Relaxed structures: RhIr2Te6

The amount of Bi in RhIr2Te6 was varied, by putting it in place of one Te atom (next to 3 Ir) in cells of 54, 36 and 18 atoms. In each cell the atoms and the lattice relaxed.

RhIr2Te6 (C2/m), relaxed in PBEsol:
{"group": "C2/m", "cell": {"a": 19.923, "b": 4.015, "c": 5.288, "beta": 90.65}, "sites": [["Ir", "4i", 0.1595, 0.5, 0.4971], ["Rh", "2a", 0, 0, 0], ["Te", "4i", 0.0443, 0.5, 0.7218], ["Te", "4i", 0.1206, 0, 0.2119], ["Te", "4i", 0.2195, 0, 0.7436]]}

RhIr2Te6 (C2/m), relaxed in HISS:
{"group": "C2/m", "cell": {"a": 19.919, "b": 3.993, "c": 5.32, "beta": 90.62}, "sites": [["Ir", "4i", 0.1597, 0.5, 0.4959], ["Rh", "2a", 0, 0, 0], ["Te", "4i", 0.0435, 0.5, 0.7162], ["Te", "4i", 0.1207, 0, 0.2105], ["Te", "4i", 0.2198, 0, 0.7382]]}

RhIr2Te6 (C2/m), relaxed in HSE06:
{"group": "C2/m", "cell": {"a": 19.956, "b": 4.008, "c": 5.322, "beta": 90.56}, "sites": [["Ir", "4i", 0.1595, 0.5, 0.496], ["Rh", "2a", 0, 0, 0], ["Te", "4i", 0.0438, 0.5, 0.7182], ["Te", "4i", 0.1207, 0, 0.2108], ["Te", "4i", 0.2194, 0, 0.7396]]}

Bi substituting for Te (next to 3 Ir) in RhIr2Te6 (C2/m), 2.78% Bi, relaxed in r2SCAN:
54
Lattice="0.0574 0 -10.8155 0 12.0933 0 9.998 -6.0467 5.4409" pbc="T T T"
Ir 3.213 2.052 -8.155
Ir 3.238 6.047 -8.159
Ir 3.213 10.042 -8.155
Te 0.927 2.021 -6.938
Te 0.921 6.047 -6.944
Te 0.927 10.073 -6.938
Te 4.4 4.038 -6.827
Te 4.4 8.055 -6.827
Bi 4.388 0 -6.724
Te 7.649 -2.01 -6.53
Te 7.649 2.01 -6.53
Te 7.644 6.047 -6.527
Rh 0.042 0 -5.417
Rh 0.042 4.029 -5.418
Rh 10.051 6.047 -5.374
Rh 0.042 8.064 -5.418
Te 2.446 4.028 -4.257
Te 2.446 8.065 -4.257
Te 2.447 0 -4.243
Te 5.66 -2.008 -3.955
Te 5.66 2.008 -3.955
Te 5.678 6.047 -3.967
Te 9.161 -4.024 -3.864
Te 9.154 0 -3.864
Te 9.161 4.024 -3.864
Ir 3.209 2.019 -2.711
Ir 3.216 6.047 -2.736
Ir 3.209 10.074 -2.711
Ir 6.851 -4.031 -2.648
Ir 6.845 0 -2.632
Ir 6.851 4.031 -2.648
Te 0.884 2.014 -1.517
Te 0.895 6.047 -1.531
Te 0.884 10.08 -1.517
Te 4.378 0 -1.382
Te 4.377 4.038 -1.398
Te 4.377 8.055 -1.398
Te 7.616 -2.021 -1.114
Te 7.616 2.021 -1.114
Te 7.629 6.047 -1.127
Rh 0 4.036 -0.016
Rh 0 8.057 -0.016
Te 2.404 4.053 1.114
Te 2.404 8.04 1.114
Te 2.412 0 1.185
Te 5.647 6.047 1.439
Te 9.134 -4.03 1.548
Te 5.631 -1.993 1.484
Te 9.158 0 1.53
Te 5.631 1.993 1.484
Te 9.134 4.03 1.548
Ir 6.816 -4.031 2.768
Ir 6.886 0 2.759
Ir 6.816 4.031 2.768

Bi substituting for Te (next to 3 Ir) in RhIr2Te6 (C2/m), 2.78% Bi, relaxed in PBEsol:
54
Lattice="0.0907 0 -10.5803 0 12.0577 0 9.9231 -6.0288 5.2914" pbc="T T T"
Ir 3.225 2.046 -7.978
Ir 3.249 6.029 -7.972
Ir 3.225 10.012 -7.978
Te 0.95 2.012 -6.773
Te 0.944 6.029 -6.778
Te 0.95 10.046 -6.773
Te 4.419 4.024 -6.661
Te 4.419 8.034 -6.661
Bi 4.415 0 -6.56
Te 7.619 -2.003 -6.415
Te 7.619 2.003 -6.415
Te 7.619 6.029 -6.413
Rh 0.056 0 -5.296
Rh 0.06 4.016 -5.3
Rh 10.01 6.029 -5.288
Rh 0.06 8.042 -5.3
Te 2.447 4.015 -4.168
Te 2.447 8.043 -4.168
Te 2.439 0 -4.144
Te 5.618 -2.002 -3.917
Te 5.618 2.002 -3.917
Te 5.636 6.029 -3.932
Te 9.115 -4.012 -3.824
Te 9.107 0 -3.824
Te 9.115 4.012 -3.824
Ir 3.212 6.029 -2.672
Ir 6.814 -4.02 -2.628
Ir 6.81 0 -2.611
Ir 3.201 2.014 -2.64
Ir 6.814 4.02 -2.628
Ir 3.201 10.044 -2.64
Te 0.888 2.009 -1.469
Te 0.901 6.029 -1.483
Te 0.888 10.049 -1.469
Te 4.378 0 -1.331
Te 4.38 4.028 -1.35
Te 4.38 8.03 -1.35
Te 7.575 -2.016 -1.116
Te 7.575 2.016 -1.116
Te 7.586 6.029 -1.129
Te 2.387 4.042 1.086
Te 2.387 8.015 1.086
Te 2.395 0 1.152
Te 5.574 -1.99 1.393
Te 5.574 1.99 1.393
Te 5.589 6.029 1.356
Te 9.071 -4.017 1.469
Te 9.098 0 1.451
Te 9.071 4.017 1.469
Ir 6.829 0 2.65
Ir 6.764 -4.019 2.668
Ir 6.764 4.019 2.668
Rh 9.92 -2.004 5.277
Rh 9.92 2.004 5.277

Bi substituting for Te (next to 3 Ir) in RhIr2Te6 (C2/m), 2.78% Bi, relaxed in HSE06:
54
Lattice="0.0819 0 -10.6375 0 12.0382 0 9.9466 -6.0191 5.3284" pbc="T T T"
Ir 3.22 2.045 -8.02
Ir 3.248 6.019 -8.019
Ir 3.22 9.993 -8.02
Te 0.936 2.011 -6.828
Te 0.928 6.019 -6.833
Te 0.936 10.027 -6.828
Te 4.42 4.019 -6.713
Te 4.42 8.019 -6.713
Bi 4.402 0 -6.616
Te 7.628 -1.999 -6.438
Te 7.628 1.999 -6.438
Te 7.625 6.019 -6.434
Rh 0.057 0 -5.328
Rh 0.053 4.009 -5.329
Rh 10.026 6.019 -5.308
Rh 0.053 8.029 -5.329
Te 2.453 0 -4.178
Te 2.451 4.01 -4.195
Te 2.451 8.028 -4.195
Te 5.625 -1.999 -3.914
Te 5.625 1.999 -3.914
Te 5.645 6.019 -3.928
Te 9.139 -4.005 -3.818
Te 9.131 0 -3.82
Te 9.139 4.005 -3.818
Ir 3.207 2.009 -2.66
Ir 3.213 6.019 -2.685
Ir 3.207 10.029 -2.66
Ir 6.827 -4.013 -2.632
Ir 6.821 0 -2.613
Ir 6.827 4.013 -2.632
Te 0.88 2.005 -1.495
Te 0.891 6.019 -1.509
Te 0.88 10.033 -1.495
Te 4.385 0 -1.353
Te 4.385 4.019 -1.371
Te 4.385 8.019 -1.371
Te 7.585 -2.013 -1.11
Te 7.585 2.013 -1.11
Te 7.598 6.019 -1.122
Te 2.398 4.037 1.085
Te 2.398 8.001 1.085
Te 2.404 0 1.155
Te 5.586 -1.987 1.43
Te 5.586 1.987 1.43
Te 5.6 6.019 1.39
Te 9.101 -4.011 1.504
Te 9.122 0 1.484
Te 9.101 4.011 1.504
Ir 6.779 -4.013 2.695
Ir 6.85 0 2.682
Ir 6.779 4.013 2.695
Rh 9.945 -2.002 5.313
Rh 9.945 2.002 5.313

Bi substituting for Te (next to 3 Ir) in RhIr2Te6 (C2/m), 4.17% Bi, relaxed in r2SCAN:
36
Lattice="-0.0238 8.0678 5.4073 0.021 8.0715 -5.413 -10.0263 -2.0157 -0.0442" pbc="T T T"
Te -7.591 6.051 -4.273
Te -4.368 8.049 -3.963
Te -0.846 6.05 -3.919
Te -0.877 10.092 -3.909
Ir -6.841 3.995 -2.796
Ir -6.848 8.107 -2.798
Ir -3.114 6.056 -2.686
Ir -3.184 10.088 -2.683
Te -9.125 4.03 -1.579
Te -9.135 8.074 -1.587
Te -5.665 2.019 -1.451
Te -5.669 10.087 -1.455
Bi -5.672 6.055 -1.368
Te -2.401 4.043 -1.165
Te -2.389 8.069 -1.166
Te -2.42 12.102 -1.161
Rh -10.024 2.027 -0.06
Rh -10.005 6.057 -0.06
Rh -10.027 10.078 -0.07
Te -7.622 2.05 1.081
Te -7.604 6.052 1.113
Te -7.623 10.051 1.077
Te -4.388 4.04 1.413
Te -4.389 8.066 1.412
Te -4.389 12.127 1.444
Te -0.894 6.057 1.51
Te -0.894 10.086 1.506
Ir -6.843 4.039 2.643
Ir -6.844 8.064 2.644
Ir -3.207 6.054 2.736
Ir -3.205 10.09 2.729
Te -9.167 4.034 3.836
Te -9.168 8.072 3.838
Te -5.677 6.053 3.983
Te -2.44 8.075 4.256
Rh -10.046 6.052 5.353

Bi substituting for Te (next to 3 Ir) in RhIr2Te6 (C2/m), 4.17% Bi, relaxed in PBEsol:
36
Lattice="-0.0414 8.0448 5.2933 0.0384 8.0477 -5.2975 -9.9652 -2.0097 -0.0107" pbc="T T T"
Te -7.53 6.034 -4.155
Te -4.348 8.028 -3.905
Te -0.829 6.032 -3.848
Te -0.863 10.063 -3.838
Ir -6.784 3.983 -2.705
Ir -6.791 8.084 -2.706
Ir -3.095 6.039 -2.646
Ir -3.162 10.057 -2.634
Te -9.059 4.02 -1.497
Te -9.069 8.048 -1.506
Te -5.6 2.016 -1.371
Te -5.604 10.054 -1.375
Bi -5.602 6.036 -1.288
Te -2.388 4.033 -1.136
Te -2.376 8.044 -1.137
Te -2.402 12.066 -1.131
Rh -0.001 4.032 -0.012
Rh -9.947 6.039 -0.022
Rh -9.966 10.048 -0.034
Te -7.579 2.046 1.089
Te -7.569 6.035 1.132
Te -7.579 10.021 1.085
Te -4.387 4.03 1.367
Te -4.388 8.042 1.366
Te -4.388 12.091 1.387
Te -0.9 6.04 1.465
Te -0.899 10.056 1.461
Ir -6.807 4.026 2.632
Ir -6.809 8.043 2.633
Ir -3.201 6.037 2.674
Ir -3.2 10.062 2.663
Te -9.118 4.021 3.804
Te -9.121 8.051 3.806
Te -5.633 6.035 3.953
Te -2.439 8.053 4.17
Rh -10.001 6.036 5.272

Bi substituting for Te (next to 3 Ir) in RhIr2Te6 (C2/m), 4.17% Bi, relaxed in HSE06:
36
Lattice="-0.0364 8.0357 5.3242 0.0337 8.0337 -5.3212 -9.9839 -2.007 -0.0209" pbc="T T T"
Te -7.546 6.025 -4.185
Te -4.359 8.016 -3.901
Te -0.828 6.02 -3.847
Te -0.859 10.046 -3.836
Ir -6.804 3.975 -2.724
Ir -6.811 8.074 -2.723
Ir -3.097 6.028 -2.647
Ir -3.169 10.043 -2.638
Te -9.087 4.013 -1.531
Te -9.098 8.039 -1.538
Te -5.617 2.008 -1.4
Te -5.621 10.041 -1.399
Bi -5.628 6.026 -1.322
Te -2.393 4.024 -1.137
Te -2.379 8.03 -1.136
Te -2.411 12.047 -1.128
Rh -9.982 2.019 -0.034
Rh -9.957 6.03 -0.033
Rh -0.002 12.041 -0.02
Te -7.586 2.046 1.08
Te -7.566 6.028 1.117
Te -7.588 10.009 1.079
Te -4.395 4.026 1.392
Te -4.397 8.031 1.393
Te -4.393 12.073 1.42
Te -0.89 6.031 1.492
Te -0.886 10.041 1.492
Ir -6.816 4.025 2.633
Ir -6.817 8.031 2.635
Ir -3.204 6.029 2.694
Ir -3.202 10.046 2.684
Te -9.143 4.019 3.797
Te -9.143 8.041 3.803
Te -5.642 6.028 3.952
Te -2.444 8.041 4.2
Rh -10.017 6.029 5.294

Bi substituting for Te (next to 3 Ir) in RhIr2Te6 (C2/m), 8.33% Bi, relaxed in r2SCAN:
18
Lattice="-0.0047 -4.043 5.4202 0.0062 -4.0435 -5.4206 10.0291 2.0197 0.0765" pbc="T T T"
Te 2.434 -4.044 -4.221
Te 5.651 -2.034 -3.896
Ir 3.174 -1.997 -2.738
Ir 6.907 -4.044 -2.624
Te 0.891 -6.074 -1.541
Te 0.884 -2.013 -1.541
Bi 4.338 -4.045 -1.308
Te 7.618 -2.031 -1.1
Rh 0 -4.042 -0.044
Rh 0.025 -0.002 -0.01
Te 2.404 -4.044 1.108
Te 5.649 -2.01 1.523
Te 9.135 -4.039 1.581
Te 9.169 -0.009 1.563
Ir 3.174 -2.048 2.681
Ir 6.832 -4.043 2.826
Te 4.332 -4.043 4.021
Te 7.628 -2.014 4.329

Bi substituting for Te (next to 3 Ir) in RhIr2Te6 (C2/m), 8.33% Bi, relaxed in PBEsol:
18
Lattice="-0.0255 -4.0268 5.31 0.0262 -4.0277 -5.3107 9.9679 2.0127 0.0373" pbc="T T T"
Te 2.433 -4.028 -4.14
Te 5.61 -2.023 -3.878
Ir 3.17 -1.988 -2.68
Ir 6.865 -4.028 -2.624
Te 0.896 -6.049 -1.495
Te 0.89 -2.006 -1.494
Bi 4.356 -4.029 -1.262
Te 7.571 -2.025 -1.11
Rh 9.965 -2.015 -0.004
Rh 0.024 0 -0.007
Te 2.376 -4.027 1.094
Te 5.587 -2.005 1.432
Te 9.068 -4.022 1.499
Te 9.103 -0.007 1.482
Ir 3.149 -2.04 2.629
Ir 6.774 -4.026 2.724
Te 4.319 -4.027 3.955
Te 7.562 -2.004 4.209

Bi substituting for Te (next to 3 Ir) in RhIr2Te6 (C2/m), 8.33% Bi, relaxed in HISS:
18
Lattice="-0.0157 -4.015 5.3283 0.0182 -4.0133 -5.3271 9.9627 2.004 0.0536" pbc="T T T"
Te 2.433 -4.017 -4.165
Te 5.602 -2.019 -3.846
Ir 3.162 -1.981 -2.693
Ir 6.864 -4.015 -2.593
Te 0.875 -6.03 -1.531
Te 0.867 -1.998 -1.533
Bi 4.318 -4.015 -1.297
Te 7.571 -2.016 -1.088
Rh 0.01 -4.012 -0.043
Te 2.406 -4.016 1.076
Te 5.588 -1.998 1.482
Te 9.116 -0.009 1.537
Te 9.084 -4.011 1.551
Ir 3.149 -2.038 2.636
Ir 6.774 -4.015 2.76
Te 4.312 -4.017 3.952
Te 7.566 -2 4.246
Rh 0.008 -4.017 5.317

Bi substituting for Te (next to 3 Ir) in RhIr2Te6 (C2/m), 8.33% Bi, relaxed in HSE06:
18
Lattice="-0.0144 -4.0285 5.3363 0.0166 -4.0274 -5.3355 9.9819 2.0112 0.0564" pbc="T T T"
Te 2.436 -4.03 -4.165
Te 5.616 -2.025 -3.857
Ir 3.165 -1.989 -2.695
Ir 6.879 -4.029 -2.603
Te 0.883 -6.05 -1.521
Te 0.875 -2.006 -1.522
Bi 4.333 -4.03 -1.288
Te 7.582 -2.024 -1.092
Rh 0.004 -4.026 -0.043
Te 2.398 -4.03 1.087
Te 9.097 -4.024 1.545
Te 5.604 -2.005 1.478
Te 9.131 -0.009 1.528
Ir 3.155 -2.043 2.641
Ir 6.791 -4.028 2.763
Te 4.318 -4.03 3.963
Te 7.582 -2.006 4.251
Rh 0.011 -4.03 5.326
